Relaxed structures: Fm-3m Al(110) on R-3 In6WO12(11-20)

9 cells of Al(110) on 2 of In6WO12(11-20), with [1-10] along [1-102]; the film is strained by +1.8% and −4.3% in the plane and +1.2% along its normal. The learned potential PET-MAD placed the film on the substrate, for up to three pairs of terminations. DFT then relaxed up to 6 Å on each side of the interface, with the rest of the substrate held and the rest of the film rigid, and the same atoms of each slab alone.

The interface (Al81In48O96W8), relaxed in r2SCAN+rVV10:
233
Lattice="-1.9654 7.8605 0 -12.4835 0 0 0 0 44.8" pbc="T T F"
O -11.416 6.941 6.781
O -5.174 6.941 6.781
In -8.654 1.021 7.062
In -2.413 1.021 7.062
O -7.688 2.816 7.202
O -1.446 2.816 7.202
O -10.572 1.536 7.532
O -4.331 1.536 7.532
O -7.973 5.465 7.622
O -1.731 5.465 7.622
In -13.311 7.38 7.628
In -7.069 7.38 7.628
In -10.068 5.689 7.935
In -3.826 5.689 7.935
O -9.112 7.827 7.927
O -2.87 7.827 7.927
O -11.789 4.392 8.048
O -5.547 4.392 8.048
W -13.425 3.903 8.601
W -7.183 3.903 8.601
O -9.175 3.826 9.227
O -2.934 3.826 9.227
In -10.565 2.172 9.55
In -4.323 2.172 9.55
O -11.367 0.064 9.698
O -5.125 0.064 9.698
O -12.837 2.429 9.658
O -6.596 2.429 9.658
O -10.363 6.324 9.891
O -4.121 6.324 9.891
In -7.161 0.311 10.156
In -0.919 0.311 10.156
O -13.285 4.948 10.302
O -7.043 4.948 10.302
O -9.041 0.974 10.674
O -2.8 0.974 10.674
In -12.189 6.832 10.985
In -5.947 6.832 10.985
In -9.403 4.923 11.184
In -3.162 4.923 11.184
O -10.65 3.044 11.47
O -4.409 3.044 11.47
O -8.572 6.852 11.874
O -2.331 6.852 11.874
In -12.523 3.641 12.125
In -6.282 3.641 12.125
O -11.332 5.54 12.339
O -5.091 5.54 12.339
O -6.881 1.555 12.534
O -0.639 1.555 12.534
In -9.159 1.811 12.609
In -2.918 1.811 12.609
O -8.314 3.898 12.622
O -2.072 3.898 12.622
O -10.69 0.231 12.813
O -4.448 0.231 12.813
W -6.242 0 13.473
W 0 0 13.473
O -10.001 7.63 14.133
O -3.759 7.63 14.133
O -12.377 3.962 14.323
O -6.135 3.962 14.323
In -11.531 6.05 14.336
In -5.29 6.05 14.336
O -13.81 6.306 14.412
O -7.568 6.306 14.412
O -9.358 2.32 14.606
O -3.117 2.32 14.606
In -8.167 4.219 14.82
In -1.925 4.219 14.82
O -12.118 1.008 15.072
O -5.877 1.008 15.072
O -10.038 4.836 15.457
O -3.797 4.836 15.457
In -11.21 2.926 15.684
In -4.968 2.926 15.684
In -8.498 1.004 16.01
In -2.257 1.004 16.01
O -11.635 6.955 16.237
O -5.393 6.955 16.237
O -7.59 2.922 16.622
O -1.348 2.922 16.622
In -13.506 7.571 16.874
In -7.264 7.571 16.874
O -10.35 1.61 17.088
O -4.108 1.61 17.088
O -7.864 5.485 17.282
O -1.622 5.485 17.282
In -10.142 5.741 17.357
In -3.9 5.741 17.357
O -9.297 7.828 17.37
O -3.055 7.828 17.37
O -11.672 4.161 17.561
O -5.431 4.161 17.561
W -7.224 3.93 18.221
W -0.983 3.93 18.221
O -9.018 3.699 18.881
O -2.776 3.699 18.881
O -11.394 0.032 19.072
O -5.152 0.032 19.072
In -10.549 2.119 19.085
In -4.307 2.119 19.085
O -12.827 2.376 19.16
O -6.585 2.376 19.16
O -10.341 6.25 19.354
O -4.099 6.25 19.354
In -7.184 0.289 19.569
In -0.943 0.289 19.569
O -13.108 4.914 19.838
O -6.839 4.927 19.824
O -9.108 0.854 20.209
O -2.853 0.876 20.24
In -12.188 6.811 20.366
In -5.921 6.833 20.383
In -9.535 4.929 20.817
In -3.253 4.931 20.791
O -10.639 3.045 20.991
O -4.381 3.037 20.98
O -2.285 6.878 21.268
O -8.488 6.783 21.412
In -6.251 3.654 21.595
In -12.537 3.653 21.656
O -6.923 1.519 21.795
O -11.391 5.625 21.866
O -5.117 5.626 21.872
O -0.699 1.576 21.955
In -9.138 1.814 22.08
In -2.871 1.877 22.13
O -8.29 3.895 22.157
O -2.104 3.939 22.214
O -4.508 0.425 22.534
O -10.796 0.456 22.534
W -6.249 0.053 22.887
W -1.998 7.812 22.869
O -10.183 7.74 23.444
O -3.914 7.741 23.437
O -12.243 3.876 23.745
O -5.906 3.897 23.735
O -14.041 6.264 23.715
In -5.24 6.049 23.977
In -11.628 6.113 23.952
O -9.194 2.218 24.183
O -7.806 6.555 24.214
O -2.912 2.268 24.278
In -7.925 4.059 24.291
O -6.438 1.281 24.437
In -1.804 4.222 24.503
O -9.865 5.082 24.747
O -12.613 0.915 24.773
Al -8.152 0.935 24.911
Al -1.96 0.904 24.931
O -3.753 4.886 25.085
In -10.867 3.161 25.195
In -4.919 2.63 25.296
Al -8.841 6.224 25.757
Al -12.003 0.791 26.497
Al -12.768 6.273 26.626
Al -4.362 5.095 26.737
Al -5.353 7.567 26.714
Al -12.828 3.573 26.964
Al -8.252 3.739 27.006
Al -10.547 7.789 27.32
Al -5.615 0.544 28.008
Al -1.723 1.541 28.033
Al -10.195 2.229 28.019
Al -5.893 3.178 27.995
Al -6.877 5.768 28.046
Al -10.738 5.09 28.061
Al -2.848 6.821 28.064
Al -2.438 4.161 28.35
Al -7.887 1.527 29.419
Al -11.822 0.659 29.53
Al -13.091 5.921 29.498
Al -9.163 6.783 29.527
Al -5.218 7.608 29.517
Al -3.921 2.334 29.593
Al -12.422 3.275 29.583
Al -8.523 4.143 29.616
Al -4.636 4.99 29.624
Al -5.585 0.624 30.945
Al -1.614 1.525 30.95
Al -10.151 2.384 30.933
Al -6.242 3.251 30.946
Al -10.835 5.035 30.928
Al -11.477 7.66 30.91
Al -2.295 4.155 31.015
Al -6.882 5.879 30.963
Al -2.938 6.766 30.952
Al -11.815 0.651 32.378
Al -7.872 1.525 32.378
Al -3.93 2.398 32.378
Al -12.47 3.272 32.378
Al -8.528 4.145 32.378
Al -4.585 5.018 32.378
Al -13.126 5.892 32.378
Al -9.183 6.765 32.378
Al -5.24 7.638 32.378
Al -5.575 0.65 33.831
Al -1.632 1.523 33.831
Al -10.173 2.397 33.831
Al -6.23 3.27 33.831
Al -2.287 4.143 33.831
Al -10.828 5.017 33.831
Al -6.885 5.89 33.831
Al -2.942 6.763 33.831
Al -11.483 7.637 33.831
Al -11.814 0.65 35.209
Al -7.871 1.523 35.209
Al -3.929 2.397 35.209
Al -12.469 3.27 35.209
Al -8.526 4.143 35.209
Al -4.584 5.017 35.209
Al -13.124 5.89 35.209
Al -9.182 6.764 35.209
Al -5.239 7.637 35.209
Al -5.57 0.646 36.685
Al -1.627 1.519 36.685
Al -10.168 2.393 36.685
Al -6.225 3.266 36.685
Al -2.282 4.14 36.685
Al -10.823 5.013 36.685
Al -6.88 5.886 36.685
Al -2.937 6.76 36.685
Al -11.478 7.633 36.685
Al -11.808 0.645 38.029
Al -7.865 1.518 38.029
Al -3.923 2.392 38.029
Al -12.463 3.265 38.029
Al -8.521 4.138 38.029
Al -4.578 5.012 38.029
Al -13.118 5.885 38.029
Al -9.176 6.759 38.029
Al -5.233 7.632 38.029

The strained slab of Fm-3m Al(110) alone (Al81), relaxed in r2SCAN+rVV10:
81
Lattice="-1.9654 7.8605 0 -12.4835 0 0 0 0 25.6" pbc="T T F"
Al -11.89 0.638 7.197
Al -7.947 1.511 7.197
Al -4.005 2.385 7.197
Al -12.545 3.258 7.197
Al -8.603 4.131 7.197
Al -4.66 5.005 7.197
Al -13.201 5.878 7.197
Al -9.258 6.752 7.197
Al -5.315 7.625 7.197
Al -5.649 0.638 8.547
Al -1.706 1.511 8.547
Al -10.247 2.385 8.547
Al -6.304 3.258 8.547
Al -2.361 4.132 8.547
Al -10.902 5.005 8.547
Al -6.959 5.878 8.547
Al -3.016 6.752 8.547
Al -11.557 7.625 8.547
Al -11.891 0.638 9.971
Al -7.948 1.512 9.971
Al -4.005 2.385 9.971
Al -12.546 3.259 9.971
Al -8.603 4.132 9.971
Al -4.66 5.005 9.971
Al -13.201 5.879 9.971
Al -9.258 6.752 9.971
Al -5.316 7.626 9.971
Al -5.649 0.639 11.327
Al -1.707 1.512 11.327
Al -10.247 2.386 11.327
Al -6.305 3.259 11.327
Al -2.362 4.133 11.327
Al -10.903 5.006 11.327
Al -6.96 5.879 11.327
Al -3.017 6.753 11.327
Al -11.558 7.626 11.328
Al -11.892 0.64 12.795
Al -7.949 1.514 12.795
Al -4.006 2.387 12.795
Al -12.547 3.26 12.795
Al -8.604 4.134 12.795
Al -4.662 5.007 12.795
Al -13.202 5.881 12.795
Al -9.259 6.754 12.795
Al -5.317 7.627 12.795
Al -5.651 0.639 14.248
Al -1.709 1.512 14.248
Al -10.249 2.385 14.248
Al -6.307 3.259 14.248
Al -2.364 4.132 14.248
Al -10.905 5.006 14.248
Al -6.962 5.879 14.248
Al -3.019 6.753 14.248
Al -11.56 7.626 14.248
Al -11.891 0.639 15.627
Al -7.948 1.512 15.627
Al -4.005 2.386 15.627
Al -12.546 3.259 15.627
Al -8.603 4.132 15.627
Al -4.66 5.006 15.627
Al -13.201 5.879 15.627
Al -9.258 6.753 15.627
Al -5.316 7.626 15.627
Al -5.646 0.635 17.102
Al -1.704 1.508 17.102
Al -10.244 2.382 17.102
Al -6.302 3.255 17.102
Al -2.359 4.129 17.102
Al -10.9 5.002 17.102
Al -6.957 5.875 17.102
Al -3.014 6.749 17.102
Al -11.555 7.622 17.102
Al -11.885 0.634 18.446
Al -7.942 1.507 18.446
Al -3.999 2.381 18.446
Al -12.54 3.254 18.446
Al -8.597 4.128 18.446
Al -4.654 5.001 18.446
Al -13.195 5.874 18.446
Al -9.252 6.748 18.446
Al -5.31 7.621 18.446
